Relaxed point defects in TaN3Re4 (P-6m2)

Each is one defect in a periodic cell, named by the atoms that it adds and removes. Nearby atoms may have rearranged, and its site needn't be the most stable one. Unless it was free, the lattice is the bulk crystal's, which may come from another functional.

One N vacancy (N35Re48Ta12), relaxed in r2SCAN:
95
Lattice="-8.6154 -4.9741 0 8.6154 -4.9741 0 0 0 12.6237" pbc="T T T"
Ta 0 -8.29 0
Ta -7.176 -5.802 0
Ta -4.305 -5.805 0
Ta -1.433 -5.801 0
Ta 1.433 -5.801 0
Ta 4.305 -5.805 0
Ta 7.176 -5.802 0
Ta -5.743 -3.32 0
Ta -2.872 -3.316 0
Ta 0 -3.313 0
Ta 2.872 -3.316 0
Ta 5.743 -3.32 0
N -5.742 -6.631 1.417
N -2.871 -6.633 1.427
N 0 -6.629 1.414
N 2.871 -6.633 1.427
N 5.742 -6.631 1.417
N -7.177 -4.147 1.414
N -4.308 -4.147 1.417
N -1.434 -4.144 1.417
N 1.434 -4.144 1.417
N 4.308 -4.147 1.417
N 7.177 -4.147 1.414
N 0 -1.657 1.427
Re -2.867 -8.287 2.864
Re 0 -8.29 2.867
Re 2.867 -8.287 2.864
Re -4.311 -5.801 2.879
Re -1.437 -5.809 2.864
Re 1.437 -5.809 2.864
Re 4.311 -5.801 2.879
Re -2.872 -3.316 2.872
Re 0 -3.32 2.879
Re 2.872 -3.316 2.872
Re -1.431 -0.827 2.864
Re 1.431 -0.827 2.864
Re -1.391 -9.093 4.915
Re 1.391 -9.093 4.915
Re 0 -6.684 4.915
Re -2.853 -6.643 4.912
Re 2.853 -6.643 4.912
Re -1.439 -4.151 4.908
Re 1.439 -4.151 4.908
Re -4.311 -4.139 4.908
Re 4.311 -4.139 4.908
Re -2.865 -1.658 4.908
Re 2.865 -1.658 4.908
Re 0 -1.636 4.912
N -2.831 -8.303 6.312
N 2.831 -8.303 6.312
N -7.189 -5.761 6.312
N -4.294 -5.811 6.312
N -1.404 -5.832 6.312
N 1.404 -5.832 6.312
N 4.294 -5.811 6.312
N 7.189 -5.761 6.312
N -2.872 -3.316 6.312
N 0 -3.3 6.312
N 2.872 -3.316 6.312
Re -1.391 -9.093 7.709
Re 1.391 -9.093 7.709
Re 0 -6.684 7.709
Re -2.853 -6.643 7.712
Re 2.853 -6.643 7.712
Re -1.439 -4.151 7.716
Re 1.439 -4.151 7.716
Re -4.311 -4.139 7.716
Re 4.311 -4.139 7.716
Re -2.865 -1.658 7.716
Re 2.865 -1.658 7.716
Re 0 -1.636 7.712
Re -4.311 -5.801 9.744
Re 4.311 -5.801 9.744
Re 0 -3.32 9.744
Re -2.867 -8.287 9.759
Re 0 -8.29 9.757
Re 2.867 -8.287 9.759
Re -1.437 -5.809 9.759
Re 1.437 -5.809 9.759
Re -2.872 -3.316 9.752
Re 2.872 -3.316 9.752
Re -1.431 -0.827 9.759
Re 1.431 -0.827 9.759
N -5.742 -6.631 11.207
N -2.871 -6.633 11.197
N 0 -6.629 11.21
N 2.871 -6.633 11.197
N 5.742 -6.631 11.207
N -7.177 -4.147 11.21
N -4.308 -4.147 11.207
N -1.434 -4.144 11.207
N 1.434 -4.144 11.207
N 4.308 -4.147 11.207
N 7.177 -4.147 11.21
N 0 -1.657 11.197
